Relaxed surfaces of AgNa2Al3P6S18 (C2)

Miller indices refer to the conventional cell with roughly a = 18.1 Å, b = 10.5 Å, c = 6.9 Å, beta = 106.8°. A slab's termination, or an adsorbate's site, needn't be the most stable one. Unless it was free, the lattice is the bulk crystal's, which may come from another functional.

A (001) slab (2 Ag, 6 Al, 4 Na, 12 P and 36 S atoms), relaxed in r2SCAN+rVV10:
60
Lattice="10.4827 0 0 -5.2339 9.0825 0 0 0 24.5847" pbc="T T F"
S 10.208 0.092 7.42
S 3.587 0.193 7.419
S 1.754 2.819 7.413
S 4.947 3.134 7.411
S -1.627 3.232 7.407
S 6.99 5.876 7.419
S -0.299 6.155 7.411
S 3.616 6.27 7.41
S 1.749 8.878 7.412
P -0.057 2.05 7.943
P 5.184 5.087 7.943
P -0.061 8.107 7.944
Al 3.432 2.045 9.029
Na 6.933 2.054 9.039
Al -1.807 5.094 9.026
Na 1.694 5.081 9.035
Al 3.455 8.111 9.029
Ag -3.543 8.107 9.074
P -0.064 2.053 10.134
P 5.186 5.086 10.134
P -0.061 8.114 10.134
S 4.966 7.049 10.647
S 8.854 0.864 10.669
S 4.937 0.988 10.651
S 1.75 1.27 10.65
S 3.618 3.9 10.669
S -0.297 4.011 10.65
S 7.002 4.319 10.652
S -1.638 6.935 10.665
S 1.755 7.343 10.654
S 3.447 1.848 13.934
S 6.629 2.16 13.915
S 0.06 2.265 13.931
S -1.798 4.9 13.938
S 1.384 5.181 13.916
S 5.302 5.301 13.932
S 3.446 7.905 13.935
S -3.833 8.204 13.919
S 0.049 8.311 13.934
P 1.635 1.077 14.45
P 6.874 4.111 14.451
P 1.634 7.131 14.451
Na 3.374 4.11 15.546
Ag -1.867 7.139 15.511
Al 5.115 1.073 15.556
Na 8.613 1.083 15.55
Al -0.123 4.121 15.555
Al 5.138 7.138 15.558
P 1.628 1.073 16.641
P 6.875 4.109 16.642
P 1.627 7.135 16.641
S 6.623 0.005 17.171
S 3.433 0.282 17.166
S 5.302 2.929 17.174
S 1.393 3.026 17.173
S -1.798 3.341 17.175
S 0.039 5.968 17.164
S 6.658 6.068 17.165
S 3.435 6.365 17.178
S 5.305 8.975 17.174
